Relaxed surfaces of Ti4C3 (Cmmm)

Miller indices refer to the conventional cell with roughly a = 6.1 Å, b = 8.6 Å, c = 3.1 Å. A slab's termination, or an adsorbate's site, needn't be the most stable one. Unless it was free, the lattice is the bulk crystal's, which may come from another functional.

A (201) slab (15 C and 20 Ti atoms), relaxed in r2SCAN:
35
Lattice="6.1016 0 0 0.0392 6.1014 0 0 0 23.4679" pbc="T T F"
C 3.837 0.75 7.313
C 0.775 3.832 7.313
C 3.843 3.819 7.423
Ti 5.296 5.263 7.396
Ti 5.317 2.332 7.533
Ti 2.373 2.357 7.477
Ti 2.366 5.302 7.533
Ti 0.82 0.815 9.612
Ti 3.784 0.803 9.599
C 2.303 2.288 9.57
C 5.351 2.296 9.555
Ti 0.827 3.779 9.599
Ti 3.791 3.767 9.575
C 2.33 5.337 9.555
C 0.766 0.761 11.734
C 3.816 0.761 11.734
Ti 2.256 2.242 11.68
Ti 5.398 2.24 11.734
C 0.785 3.811 11.734
Ti 2.274 5.383 11.734
Ti 5.416 5.381 11.787
Ti 0.711 0.707 13.856
Ti 3.849 0.719 13.869
C 5.342 2.286 13.913
Ti 0.744 3.844 13.869
Ti 3.881 3.856 13.893
C 2.321 5.327 13.913
C 5.369 5.335 13.898
Ti 5.306 2.321 15.935
Ti 2.355 5.291 15.935
C 3.829 3.804 16.045
Ti 5.299 5.265 15.991
Ti 2.376 2.36 16.072
C 3.796 0.772 16.155
C 0.796 3.791 16.155

A (010) slab (12 C and 16 Ti atoms), relaxed in r2SCAN with the first 14 atoms held:
28
Lattice="3.0619 0 0 0 6.1186 0 0 0 29.8063" pbc="T T F"
C 0 1.53 11.705
Ti 1.531 3.059 11.651
C 0 4.589 11.705
Ti 1.531 0 11.759
C 1.531 0 13.855
Ti 0 1.451 13.855
Ti 0 4.668 13.855
Ti 1.531 0 15.951
C 0 1.53 16.005
C 0 4.589 16.005
Ti 1.531 3.059 16.06
Ti 0 1.608 18.156
C 1.531 3.059 18.156
Ti 0 4.51 18.156
Ti 1.531 0 7.402
C 0 1.508 7.387
C 0 4.61 7.387
Ti 1.531 3.059 7.476
C 1.531 3.059 9.543
Ti 0 1.606 9.567
Ti 0 4.512 9.567
Ti 1.531 0 20.292
C 0 1.527 20.303
Ti 1.531 3.059 20.257
C 0 4.592 20.303
Ti 0 1.42 22.341
Ti 0 4.699 22.341
C 1.531 0 22.491
